Relaxed structures from a DFT study of a Si dangling bond (backed by two Ge and one O) near the interface of HfO2/SiO2 on Si0.75Ge0.25(001) strained to Si

They can include metastable forms and reference structures, such as a clean host or a free molecule. Learned potentials proposed many of the starting structures, and made any amorphous part.

A reaction's end (ClGe22H5Hf33O131Si100), relaxed in r2SCAN:
292
Lattice="10.8885 0 0 0 10.8885 0 1.0626 -0.3853 38.1647" pbc="T T T"
O 2.851 2.741 0.056
O 8.315 8.118 0.119
Si 4.05 3.841 0.223
Si 9.48 9.25 0.216
Si 1.586 1.742 0.283
Si 1.952 6.96 0.33
Si 4.065 9.275 0.283
Si 7.209 6.966 0.41
Si 7.526 1.809 0.494
Si 9.164 3.569 0.506
Ge 2.833 0.031 1.465
Si 0.235 8.105 1.517
Si 8.511 0.033 1.636
Si 5.681 2.753 1.606
Si 3.058 5.443 1.669
Ge 8.305 5.376 1.744
Ge 5.596 8.137 1.667
Ge 0.082 2.721 1.771
Si 4.294 1.332 2.912
Si 1.544 9.499 2.946
Ge 1.558 4.159 3.028
Si 9.805 6.765 2.981
Ge 7.026 9.59 2.979
Si 6.917 4.068 3.136
Si 4.329 6.762 3.125
Si 9.772 1.264 3.176
Si 5.613 0.018 4.37
Ge 2.942 2.684 4.362
Si 8.35 2.688 4.426
Si 0.203 5.477 4.445
Ge 8.404 8.136 4.362
Si 2.914 8.174 4.369
Si 5.651 5.436 4.525
Si 0.273 10.812 4.459
Si 1.592 1.331 5.809
Si 6.977 1.343 5.753
Si 4.261 4.065 5.79
Si 9.734 4.068 5.786
Si 1.569 6.829 5.758
Si 7.04 6.803 5.83
Si 4.288 9.522 5.768
Si 9.754 9.495 5.775
Ge 8.363 -0.021 7.134
Si 2.969 0.011 7.172
Si 0.213 2.704 7.161
Ge 5.617 2.688 7.153
Si 8.41 5.446 7.176
Ge 2.909 5.452 7.16
Ge 11.073 8.121 7.176
Si 5.658 8.17 7.169
Si 9.739 1.346 8.529
Ge 7 4.095 8.547
Si 4.317 6.793 8.547
Ge 1.573 9.54 8.549
Si 4.295 1.343 8.592
Si 1.545 4.079 8.55
Si 9.725 6.774 8.604
Si 7.013 9.512 8.562
Si 5.695 0.003 9.937
Si 11.039 -0.022 9.915
Si 2.95 2.768 9.905
Si 5.634 5.444 9.949
Si 8.363 8.16 9.947
Ge 8.361 2.676 9.954
Si 11.097 5.422 9.953
Ge 2.965 8.147 9.961
Si 1.554 1.373 11.138
Si 9.703 4.089 11.291
Si 1.562 6.781 11.333
Si 6.986 6.806 11.294
Si 4.375 9.537 11.292
Si 7.003 1.319 11.402
Si 4.31 4.09 11.363
Si 9.697 9.52 11.358
Ge 2.96 0.083 12.514
Ge 11.057 2.635 12.553
Si 2.977 5.51 12.71
Ge 8.334 5.452 12.7
Si 11.098 8.157 12.687
Si 8.338 -0.047 12.805
Si 5.662 2.708 12.768
Ge 5.682 8.167 12.755
Ge 1.563 4.049 13.893
Si 1.645 9.573 13.884
Si 4.287 1.309 14.084
Si 9.767 1.297 14.075
Si 9.744 6.826 14.085
Si 6.983 4.08 14.17
Si 4.235 6.89 14.193
Ge 7.034 9.501 14.356
Si 2.641 2.481 15.24
Si 10.919 5.19 15.241
Si 0.545 0.155 15.308
Si 8.71 2.947 15.331
Si 3.256 8.748 15.364
Si 5.054 10.395 15.409
Si 5.838 5.738 15.455
Si 8.252 7.812 15.633
O 1.57 1.352 15.752
O 9.817 4.079 15.81
O 7.065 6.726 15.896
H 0.799 5.8 16.347
O 3.067 3.285 16.585
O 8.175 2.175 16.671
O 11.185 10.225 16.715
H 5.293 -0.061 16.817
O 2.473 8.631 16.837
O 5.108 5.396 16.875
O 8.898 8.058 17.129
Si 1.272 9.345 17.69
Si 2.594 3.363 18.13
O 6.479 3.546 18.05
Si 7.859 2.705 18.168
O 1.069 3.959 18.242
O 10.03 5.891 18.167
Si 5.312 4.642 18.281
Si 9.785 7.481 18.369
O 11.218 8.23 18.39
O 9.228 3.449 18.664
O 2.683 1.884 18.751
O 3.827 4.203 18.801
Si 10.504 4.473 18.816
O 1.954 10.249 18.848
O 7.441 1.494 19.129
O 5.944 5.57 19.451
Si 2.059 0.743 19.691
O 9.001 7.726 19.797
O 0.558 1.267 20.052
O 6.658 10.067 20.148
Si 7.523 0.542 20.418
O 10.728 4.724 20.387
O 9.119 0.252 20.606
O 2.918 0.56 21.043
Si 6.382 5.186 20.965
Si 10.382 1.028 21.219
O 7.827 4.529 21.239
Si 9.194 7.986 21.39
Hf 5.992 8.796 21.479
O 5.28 4.154 21.598
O 6.378 6.658 21.67
O 10.363 8.951 21.747
O 7.066 1.21 21.809
O 3.246 5.754 21.826
Hf 9.712 4.46 21.992
O 4.139 8.228 22.04
O 10.024 2.413 22.062
O 9.321 6.577 22.246
O 7.853 8.567 22.217
O 2.847 3.137 22.327
O 1.541 7.691 22.316
Si 3.883 4.361 22.352
O 11.037 0.277 22.501
Si 3.007 7.182 22.531
O 5.386 10.275 22.741
Hf 3.141 1.03 22.95
O 11.285 4.811 23.307
Hf 0.687 9.232 23.287
Hf 7.577 6.635 23.494
O 2.578 9.951 23.455
Hf 6.572 0.848 23.698
O 4.896 1.956 23.745
O 1.584 1.811 23.895
O 3.834 4.597 24.011
O 6.463 5.007 23.981
Hf 10.428 1.537 24.12
O 8.853 4.862 24.113
O 8.402 1.98 24.168
O 3.34 7.206 24.207
O 5.873 7.615 24.197
Hf 1.839 3.826 24.334
Hf 4.431 9.193 24.291
O 11.454 7.829 24.824
Hf 10.422 6.032 24.893
O 8.721 7.452 24.948
O 10.628 10.6 24.896
Hf 5.032 5.923 25.143
O 6.213 10.146 25.057
O 3.709 0.335 25.22
Hf 7.495 3.605 25.174
O 10.992 3.071 25.418
O 1.372 5.479 25.626
O 6.575 1.672 25.708
Hf 4.535 2.198 25.88
O 2.71 3.009 26.059
O 5.58 4.012 26.092
Hf 2.148 7.317 26.17
O 3.708 8.771 26.193
O 6.688 6.278 26.485
O 3.752 6.023 26.666
O 8.594 9.769 26.684
O 9.781 5.998 26.767
Hf 6.812 -0.242 26.921
Hf 8.29 7.588 26.944
O 1.449 0.773 27.009
O 1.276 9.121 27.031
Hf 10.514 10.419 26.95
O 7.987 3.762 27.066
Hf 3.015 10.473 27.068
O 9.915 1.451 27.195
Hf 0.932 2.714 27.316
O 4.686 0.891 27.513
O 6.483 8.824 27.729
Hf 6.502 4.922 28.053
O 1.934 6.902 28.229
O 9.969 7.948 28.177
O 7.259 1.134 28.355
O 10.384 3.916 28.355
Hf 8.87 2.5 28.536
O 2.234 3.795 28.474
O 4.896 3.677 28.619
Hf 3.374 5.474 28.648
O 8.017 6.177 28.705
Hf 9.95 5.858 28.908
O 5.213 6.4 29.011
O 2.773 9.716 29.033
O 10.615 10.334 29.035
Hf 0.83 8.513 29.137
Hf 5.59 1.883 29.365
O 0.918 1.87 29.497
O 7.291 3.474 29.561
Hf 5.748 8.341 29.559
O 5.395 10.491 29.832
O 3.718 1.511 30.048
O 11.06 6.944 30.275
O 9.278 1.892 30.43
Hf 2.348 2.972 30.351
O 2.892 5.122 30.535
O 7.367 8.209 30.531
Hf 10.894 0.495 30.739
Hf 3.587 10.372 30.693
O 9.525 4.684 30.874
O 0.918 9.362 31.046
O 4.395 8.485 31.082
O 5.839 2.509 31.395
Hf 7.918 3.254 31.553
O 1.946 0.848 31.743
O 1.039 3.694 31.796
Si 10.563 4.518 32.092
Si 7.695 8.408 32.101
O 3.488 3.384 32.22
O 7.054 4.938 32.228
Hf 11.148 7.878 32.299
O 9.871 0.086 32.422
O 2.38 7.222 32.432
O 9.157 7.847 32.366
O 7.449 9.955 32.477
Hf 2.502 5.189 32.603
Si 4.817 2.603 32.669
O 7.799 1.707 32.77
O 11.226 5.821 32.767
O 6.481 7.595 32.913
O 3.174 9.841 32.898
O 4.244 1.118 33.034
Si 8.402 0.251 33.073
O 4.698 5.953 33.095
Hf 4.035 7.962 33.132
Si 2.725 0.49 33.157
O 9.725 3.612 33.186
Si 6.349 5.943 33.243
O 5.426 3.327 33.997
O 11.186 8.713 34.105
O 1.844 0.881 34.412
O 2.415 5.151 34.567
O 8.274 0.085 34.697
O 7.141 5.845 34.665
Si 9.952 3.474 34.851
O 3.378 7.553 35.009
O 11.483 2.965 35.192
O 8.768 2.54 35.383
O 9.607 4.949 35.391
O 9.214 7.487 35.406
O 3.475 2.561 35.471
Si 5.104 2.805 35.529
Si 10.727 8.111 35.523
Si 1.925 2.033 35.561
Si 8.445 6.072 35.617
Si 2.391 6.377 35.609
Si 7.808 1.262 35.703
O 6.2 1.591 35.661
O 11.776 6.929 35.87
H 3.247 9.078 36
H 2.074 10.008 36.31
O 3.037 9.965 36.34
Cl 6.124 9.336 36.691
O 5.431 3.797 36.786
O 10.841 9.184 36.779
O 1.773 1.378 37.035
O 2.774 5.793 37.081
O 7.853 5.962 37.123
O 8.178 0.814 37.197
H 10.704 3.622 37.345
O 4.031 7.769 38.04

A reaction's end (ClGe22H5Hf33O131Si100), relaxed in r2SCAN:
292
Lattice="10.8885 0 0 0 10.8885 0 1.0626 -0.3853 38.1647" pbc="T T T"
O 2.832 2.734 0.088
Si 4.032 3.838 0.237
O 8.291 8.115 0.152
Si 9.457 9.248 0.222
Si 1.58 1.721 0.336
Si 1.985 7.041 0.311
Si 7.18 6.967 0.431
Si 4.096 9.308 0.403
Si 7.513 1.798 0.542
Si 9.143 3.561 0.54
Si 0.233 8.123 1.522
Ge 2.804 0.019 1.556
Si 5.659 2.749 1.628
Si 8.497 0.02 1.668
Si 3.053 5.479 1.656
Ge 5.584 8.106 1.746
Ge 0.068 2.721 1.794
Ge 8.286 5.378 1.762
Si 4.275 1.342 2.953
Ge 1.552 4.18 3.023
Si 9.799 6.771 2.986
Si 1.504 9.498 3.001
Ge 7.018 9.582 3.019
Si 9.759 1.259 3.201
Si 6.901 4.065 3.157
Si 4.312 6.737 3.176
Si 5.599 0.018 4.398
Ge 2.928 2.707 4.382
Si 8.336 2.686 4.446
Ge 8.405 8.136 4.388
Si 2.896 8.169 4.399
Si 0.192 5.481 4.454
Si 0.248 10.814 4.504
Si 5.64 5.42 4.565
Si 1.58 1.343 5.828
Si 6.964 1.343 5.777
Si 4.247 4.062 5.828
Si 9.723 4.071 5.799
Si 1.551 6.826 5.784
Si 7.032 6.803 5.85
Si 4.274 9.522 5.791
Si 9.736 9.494 5.814
Si 2.957 0.017 7.19
Ge 8.345 -0.019 7.162
Si 0.2 2.71 7.18
Ge 5.605 2.683 7.181
Si 8.402 5.447 7.195
Ge 2.895 5.456 7.187
Ge 11.062 8.121 7.204
Si 5.648 8.171 7.188
Si 9.727 1.349 8.548
Si 4.283 1.341 8.616
Si 1.532 4.082 8.573
Ge 6.991 4.097 8.565
Si 4.307 6.796 8.567
Si 9.713 6.773 8.626
Ge 1.563 9.544 8.568
Si 6.998 9.513 8.585
Si 11.028 -0.019 9.932
Si 2.939 2.771 9.924
Si 5.683 0.003 9.96
Ge 8.351 2.679 9.972
Si 5.624 5.447 9.966
Si 11.087 5.425 9.975
Ge 2.956 8.154 9.979
Si 8.351 8.162 9.966
Si 1.544 1.374 11.155
Si 9.692 4.092 11.309
Si 1.554 6.787 11.348
Si 6.975 6.81 11.31
Si 4.364 9.54 11.313
Si 6.994 1.323 11.419
Si 4.301 4.093 11.378
Si 9.687 9.524 11.374
Ge 2.95 0.087 12.531
Ge 11.048 2.638 12.566
Si 2.969 5.514 12.723
Ge 8.325 5.457 12.714
Si 11.089 8.163 12.702
Si 8.329 -0.043 12.821
Si 5.653 2.712 12.783
Ge 5.673 8.171 12.771
Ge 1.554 4.053 13.902
Si 1.636 9.579 13.9
Si 4.28 1.312 14.099
Si 9.761 1.301 14.088
Si 9.736 6.831 14.097
Si 6.975 4.085 14.182
Si 4.226 6.893 14.206
Ge 7.024 9.506 14.37
Si 2.634 2.487 15.249
Si 0.539 0.163 15.323
Si 8.706 2.955 15.337
Si 10.914 5.196 15.25
Si 3.249 8.75 15.376
Si 5.045 10.398 15.425
Si 5.831 5.744 15.465
Si 8.244 7.817 15.642
O 1.564 1.361 15.769
O 9.812 4.086 15.821
O 7.058 6.731 15.91
H 0.797 5.806 16.354
O 3.066 3.3 16.588
O 8.168 2.184 16.677
O 11.179 10.231 16.73
H 5.283 -0.059 16.833
O 2.465 8.63 16.849
O 5.1 5.403 16.885
O 8.893 8.064 17.137
Si 1.266 9.347 17.7
Si 2.596 3.369 18.132
O 6.479 3.559 18.063
Si 7.857 2.714 18.171
O 1.069 3.961 18.248
O 10.027 5.895 18.169
Si 5.309 4.651 18.289
Si 9.779 7.484 18.373
O 11.211 8.235 18.404
O 2.692 1.886 18.742
O 9.228 3.452 18.672
O 3.826 4.207 18.811
Si 10.504 4.477 18.817
O 1.953 10.25 18.856
O 7.437 1.498 19.125
O 5.938 5.583 19.459
Si 2.065 0.75 19.686
O 8.992 7.723 19.801
O 0.566 1.287 20.042
O 6.671 10.067 20.139
Si 7.533 0.544 20.409
O 10.729 4.734 20.388
O 9.13 0.26 20.591
O 2.924 0.57 21.038
Si 6.383 5.192 20.968
Si 10.391 1.038 21.206
O 7.828 4.538 21.239
Si 9.192 7.99 21.391
Hf 5.999 8.801 21.468
O 5.284 4.156 21.602
O 6.379 6.663 21.677
O 10.361 8.958 21.739
O 7.08 1.212 21.801
O 3.252 5.758 21.821
Hf 9.713 4.468 21.99
O 4.147 8.233 22.045
O 10.027 2.419 22.056
O 7.854 8.573 22.22
O 2.844 3.145 22.324
O 9.322 6.585 22.251
O 1.548 7.699 22.301
Si 3.886 4.364 22.351
O 11.052 0.287 22.484
Si 3.011 7.185 22.525
O 5.392 10.281 22.727
Hf 3.139 1.035 22.945
O 11.286 4.822 23.305
Hf 0.689 9.236 23.273
O 2.58 9.955 23.447
Hf 7.578 6.641 23.497
Hf 6.575 0.857 23.685
O 4.899 1.965 23.729
O 1.584 1.818 23.895
O 3.837 4.599 24.01
O 6.467 5.011 23.987
Hf 10.427 1.55 24.103
O 8.854 4.869 24.116
O 8.402 1.995 24.16
O 3.342 7.204 24.201
O 5.876 7.617 24.205
Hf 1.837 3.833 24.329
Hf 4.438 9.196 24.275
O 11.453 7.83 24.81
Hf 10.422 6.035 24.897
O 10.612 10.604 24.867
O 8.72 7.455 24.956
O 6.222 10.155 25.039
Hf 5.034 5.926 25.145
O 3.718 0.343 25.203
Hf 7.496 3.613 25.176
O 10.989 3.081 25.41
O 1.373 5.484 25.626
O 6.575 1.681 25.697
Hf 4.534 2.211 25.86
O 2.709 3.017 26.056
O 5.578 4.016 26.096
Hf 2.157 7.323 26.155
O 3.709 8.782 26.172
O 6.688 6.285 26.501
O 3.762 6.031 26.668
O 8.591 9.761 26.688
O 9.772 5.997 26.773
Hf 6.814 -0.234 26.903
Hf 10.515 10.43 26.915
O 1.445 0.781 26.982
Hf 8.291 7.589 26.95
O 1.275 9.128 27.005
Hf 3.017 10.482 27.048
O 7.977 3.775 27.075
O 9.902 1.458 27.167
Hf 0.937 2.725 27.311
O 4.674 0.914 27.5
O 6.439 8.854 27.721
Hf 6.501 4.942 28.073
O 1.952 6.918 28.207
O 9.967 7.939 28.181
O 7.248 1.143 28.344
O 10.374 3.92 28.361
Hf 8.861 2.504 28.511
O 2.226 3.823 28.467
O 4.895 3.713 28.646
Hf 3.385 5.492 28.658
O 8.017 6.186 28.738
Hf 9.958 5.862 28.917
O 5.222 6.445 29.037
O 2.81 9.7 29.003
O 10.615 10.339 28.985
Hf 0.838 8.509 29.103
O 0.913 1.885 29.444
Hf 5.571 1.876 29.358
O 7.291 3.47 29.57
Hf 5.753 8.398 29.572
O 5.387 10.535 29.834
O 3.689 1.524 30.035
O 11.112 6.932 30.25
Hf 2.334 2.999 30.349
O 9.275 1.87 30.412
O 7.475 8.434 30.422
O 2.887 5.135 30.533
Hf 10.889 0.512 30.664
Hf 3.559 10.384 30.69
O 9.51 4.679 30.911
O 0.941 9.396 30.977
O 4.465 8.563 31.146
O 5.851 2.431 31.401
Hf 7.923 3.226 31.539
O 1.847 0.949 31.719
O 1.042 3.72 31.795
Si 7.828 8.301 31.974
Si 10.568 4.535 32.12
O 3.519 3.419 32.196
O 9.287 7.827 32.233
O 7.004 4.827 32.266
Hf 11.288 7.91 32.291
O 9.913 0.014 32.394
O 2.393 7.227 32.395
Si 4.794 2.56 32.645
Hf 2.515 5.217 32.616
O 7.53 9.855 32.638
O 6.652 7.472 32.715
O 7.837 1.655 32.766
O 11.235 5.842 32.776
O 2.939 9.829 32.775
O 4.148 1.081 32.931
Si 8.539 0.283 33.138
Si 2.615 0.486 33.104
O 9.76 3.606 33.222
Si 6.364 5.92 33.233
O 4.72 6.031 33.158
Hf 4.019 8.041 33.244
H 6.734 9.81 33.298
O 5.41 3.232 33.997
O 11.166 8.698 34.108
O 1.836 0.818 34.441
Cl 5.416 9.685 34.503
O 2.381 5.134 34.58
O 8.356 0.101 34.738
O 7.141 5.848 34.662
Si 9.972 3.48 34.889
O 3.226 7.573 34.997
O 11.487 2.917 35.249
O 8.766 2.555 35.4
O 9.603 4.952 35.421
O 9.172 7.501 35.387
O 3.477 2.486 35.485
Si 5.102 2.756 35.542
Si 10.697 8.106 35.53
Si 1.924 1.963 35.597
Si 8.434 6.078 35.63
Si 2.315 6.374 35.617
O 6.226 1.56 35.7
Si 7.84 1.27 35.752
O 11.684 6.875 35.886
H 5.8 9.673 36.524
O 5.414 3.763 36.788
O 10.797 9.169 36.786
O 1.83 1.255 37.05
O 2.765 5.842 37.089
O 7.83 5.978 37.133
O 8.214 0.805 37.229
H 10.676 3.596 37.37
O 6.14 9.502 37.413
O 4.051 7.864 38

A reaction's end (ClGe22H3Hf33O130Si100), relaxed in r2SCAN:
289
Lattice="10.8885 0 0 0 10.8885 0 1.0626 -0.3853 38.1647" pbc="T T T"
O 2.844 2.761 0.077
O 8.293 8.135 0.13
Si 4.043 3.865 0.227
Si 9.462 9.266 0.208
Si 1.591 1.751 0.312
Si 1.925 6.991 0.324
Si 4.03 9.303 0.291
Si 7.204 6.965 0.397
Si 7.515 1.817 0.493
Si 9.154 3.577 0.5
Ge 2.828 0.048 1.506
Si 0.206 8.116 1.519
Si 8.5 0.046 1.637
Si 5.673 2.77 1.604
Ge 5.579 8.14 1.637
Ge 8.297 5.384 1.744
Si 3.046 5.475 1.659
Ge 0.068 2.735 1.771
Si 4.29 1.361 2.925
Ge 1.545 4.183 3.018
Si 9.785 6.78 2.987
Si 1.518 9.506 2.954
Ge 7.002 9.601 2.964
Si 6.907 4.081 3.137
Si 4.315 6.783 3.12
Si 9.758 1.277 3.177
Si 5.6 0.029 4.37
Ge 2.926 2.709 4.362
Si 8.338 2.701 4.428
Si 0.189 5.492 4.444
Si 2.9 8.189 4.37
Ge 8.38 8.152 4.359
Si 5.638 5.454 4.521
Si 0.256 10.826 4.463
Si 1.579 1.348 5.807
Si 6.966 1.354 5.752
Si 4.248 4.085 5.789
Si 9.722 4.082 5.787
Si 1.556 6.841 5.759
Si 7.024 6.818 5.831
Si 4.274 9.537 5.769
Si 9.733 9.507 5.773
Ge 8.349 -0.008 7.136
Ge 5.604 2.702 7.149
Si 2.956 0.027 7.171
Si 0.2 2.718 7.161
Ge 2.897 5.467 7.162
Si 8.397 5.46 7.176
Ge 11.058 8.135 7.173
Si 5.643 8.184 7.17
Si 9.726 1.358 8.529
Ge 6.988 4.107 8.545
Si 4.304 6.807 8.549
Ge 1.558 9.553 8.546
Si 4.283 1.357 8.59
Si 1.533 4.092 8.551
Si 9.713 6.787 8.603
Si 7 9.524 8.563
Si 5.682 0.016 9.937
Si 11.027 -0.01 9.914
Si 2.939 2.781 9.905
Si 5.622 5.457 9.948
Si 8.351 8.172 9.947
Ge 8.349 2.688 9.953
Si 11.085 5.435 9.953
Ge 2.951 8.162 9.96
Si 1.543 1.384 11.137
Si 9.692 4.101 11.291
Si 1.551 6.793 11.332
Si 6.975 6.817 11.293
Si 4.363 9.55 11.291
Si 6.992 1.331 11.401
Si 4.299 4.102 11.362
Si 9.686 9.532 11.357
Ge 2.948 0.094 12.514
Ge 11.047 2.647 12.552
Si 2.966 5.521 12.709
Ge 8.323 5.462 12.701
Si 11.086 8.168 12.687
Si 8.327 -0.035 12.804
Si 5.651 2.72 12.768
Ge 5.671 8.179 12.754
Ge 1.553 4.06 13.892
Si 1.635 9.584 13.883
Si 4.277 1.319 14.082
Si 9.758 1.307 14.074
Si 9.734 6.837 14.085
Si 6.973 4.089 14.171
Si 4.226 6.899 14.193
Ge 7.024 9.511 14.356
Si 2.632 2.491 15.239
Si 10.909 5.2 15.241
Si 0.536 0.164 15.309
Si 8.702 2.955 15.331
Si 3.248 8.758 15.362
Si 5.044 10.405 15.408
Si 5.828 5.747 15.456
Si 8.244 7.821 15.633
O 1.56 1.364 15.75
O 9.807 4.089 15.808
O 7.054 6.737 15.894
H 0.791 5.811 16.345
O 3.062 3.293 16.584
O 8.169 2.18 16.67
O 11.178 10.234 16.715
H 5.282 -0.05 16.815
O 2.464 8.639 16.833
O 5.102 5.403 16.876
O 8.892 8.063 17.128
Si 1.266 9.352 17.69
O 6.475 3.551 18.046
Si 2.591 3.369 18.129
Si 7.854 2.71 18.167
O 1.065 3.964 18.238
O 10.026 5.896 18.165
Si 5.309 4.647 18.281
Si 9.779 7.486 18.368
O 11.212 8.237 18.388
O 2.681 1.889 18.748
O 9.225 3.454 18.66
O 3.824 4.207 18.8
Si 10.5 4.478 18.814
O 1.951 10.255 18.846
O 7.436 1.5 19.129
O 5.944 5.573 19.451
Si 2.06 0.748 19.691
O 8.997 7.73 19.797
O 0.559 1.272 20.054
O 6.66 10.069 20.146
Si 7.524 0.545 20.417
O 10.727 4.727 20.385
O 9.12 0.257 20.6
O 2.921 0.563 21.04
Si 6.386 5.188 20.964
Si 10.382 1.03 21.219
O 7.83 4.53 21.234
Si 9.195 7.989 21.39
Hf 5.996 8.798 21.478
O 5.284 4.155 21.595
O 6.384 6.66 21.668
O 10.367 8.951 21.742
O 7.07 1.211 21.809
O 3.249 5.754 21.823
Hf 9.714 4.461 21.992
O 4.143 8.228 22.035
O 10.025 2.415 22.062
O 9.322 6.578 22.243
O 7.857 8.571 22.219
O 2.852 3.137 22.325
O 1.546 7.692 22.312
Si 3.888 4.362 22.351
O 11.034 0.277 22.5
Si 3.01 7.182 22.528
O 5.387 10.277 22.74
Hf 3.147 1.03 22.95
O 11.29 4.811 23.305
Hf 0.69 9.231 23.285
Hf 7.581 6.637 23.495
O 2.581 9.951 23.451
Hf 6.577 0.847 23.699
O 4.902 1.957 23.745
O 1.587 1.81 23.891
O 3.838 4.598 24.008
O 6.468 5.008 23.977
Hf 10.432 1.536 24.122
O 8.857 4.862 24.111
O 8.406 1.98 24.167
O 3.345 7.206 24.204
O 5.877 7.616 24.195
Hf 1.843 3.825 24.332
Hf 4.434 9.193 24.289
O 11.459 7.827 24.82
Hf 10.428 6.031 24.893
O 8.728 7.453 24.947
O 10.634 10.598 24.896
Hf 5.037 5.923 25.141
O 6.216 10.145 25.056
O 3.713 0.335 25.216
Hf 7.499 3.605 25.171
O 10.999 3.071 25.417
O 1.378 5.479 25.623
O 6.579 1.671 25.707
Hf 4.54 2.197 25.881
O 2.715 3.008 26.056
O 5.585 4.011 26.088
Hf 2.153 7.316 26.168
O 3.714 8.77 26.19
O 6.697 6.272 26.479
O 3.757 6.024 26.664
O 8.599 9.77 26.682
O 9.789 5.996 26.767
Hf 6.813 -0.248 26.922
Hf 8.296 7.587 26.943
O 1.454 0.773 27.008
O 1.28 9.119 27.027
Hf 10.518 10.416 26.95
O 7.995 3.759 27.061
Hf 3.018 10.472 27.064
O 9.923 1.45 27.19
Hf 0.939 2.714 27.316
O 4.691 0.887 27.511
O 6.494 8.813 27.723
Hf 6.509 4.917 28.049
O 1.939 6.901 28.227
O 9.974 7.949 28.175
O 7.266 1.133 28.351
O 10.39 3.914 28.356
Hf 8.876 2.497 28.532
O 2.243 3.792 28.474
O 4.905 3.667 28.612
Hf 3.379 5.474 28.648
O 8.023 6.175 28.703
Hf 9.957 5.857 28.907
O 5.224 6.388 29.005
O 2.775 9.714 29.025
O 10.621 10.335 29.034
Hf 0.835 8.513 29.136
Hf 5.598 1.88 29.363
O 0.929 1.868 29.5
O 7.3 3.473 29.557
Hf 5.764 8.327 29.557
O 5.409 10.481 29.819
O 3.73 1.505 30.054
O 11.067 6.944 30.272
O 9.283 1.888 30.426
Hf 2.361 2.971 30.353
O 2.905 5.12 30.534
O 7.382 8.203 30.532
Hf 10.903 0.495 30.74
Hf 3.606 10.356 30.681
O 9.537 4.678 30.88
O 0.928 9.366 31.044
O 4.406 8.471 31.062
O 5.851 2.512 31.393
Hf 7.93 3.253 31.546
O 1.951 0.86 31.756
O 1.055 3.695 31.797
Si 10.578 4.514 32.096
Si 7.71 8.409 32.101
O 3.5 3.386 32.221
O 7.068 4.938 32.218
Hf 11.165 7.878 32.301
O 9.882 0.096 32.428
O 2.393 7.224 32.428
O 9.173 7.85 32.365
O 7.462 9.957 32.47
Hf 2.515 5.194 32.608
Si 4.831 2.61 32.668
O 7.807 1.713 32.774
O 11.236 5.821 32.768
O 6.5 7.596 32.919
O 3.212 9.844 32.868
O 4.264 1.127 33.042
Si 8.409 0.254 33.072
Si 2.751 0.484 33.146
O 4.718 5.951 33.096
Hf 4.049 7.959 33.148
O 9.755 3.598 33.194
Si 6.369 5.942 33.24
O 5.433 3.341 33.998
O 11.194 8.722 34.098
O 1.92 0.795 34.457
O 2.42 5.172 34.571
O 8.272 0.083 34.696
O 7.18 5.829 34.652
Si 9.984 3.453 34.855
O 3.393 7.576 34.992
O 11.509 2.903 35.198
O 8.791 2.532 35.392
O 9.649 4.932 35.396
O 9.24 7.478 35.398
O 3.488 2.55 35.48
Si 5.114 2.819 35.527
Si 10.745 8.132 35.523
Si 1.953 1.978 35.574
Si 8.483 6.06 35.605
Si 2.41 6.414 35.604
Si 7.818 1.263 35.702
O 6.213 1.61 35.661
O 11.796 6.957 35.882
Cl 5.963 9.451 36.66
O 5.428 3.809 36.79
O 10.811 9.198 36.781
O 1.843 1.286 37.035
O 2.797 5.817 37.075
O 7.877 5.951 37.109
O 8.171 0.809 37.2
H 10.705 3.628 37.343
O 3.936 7.862 38.047
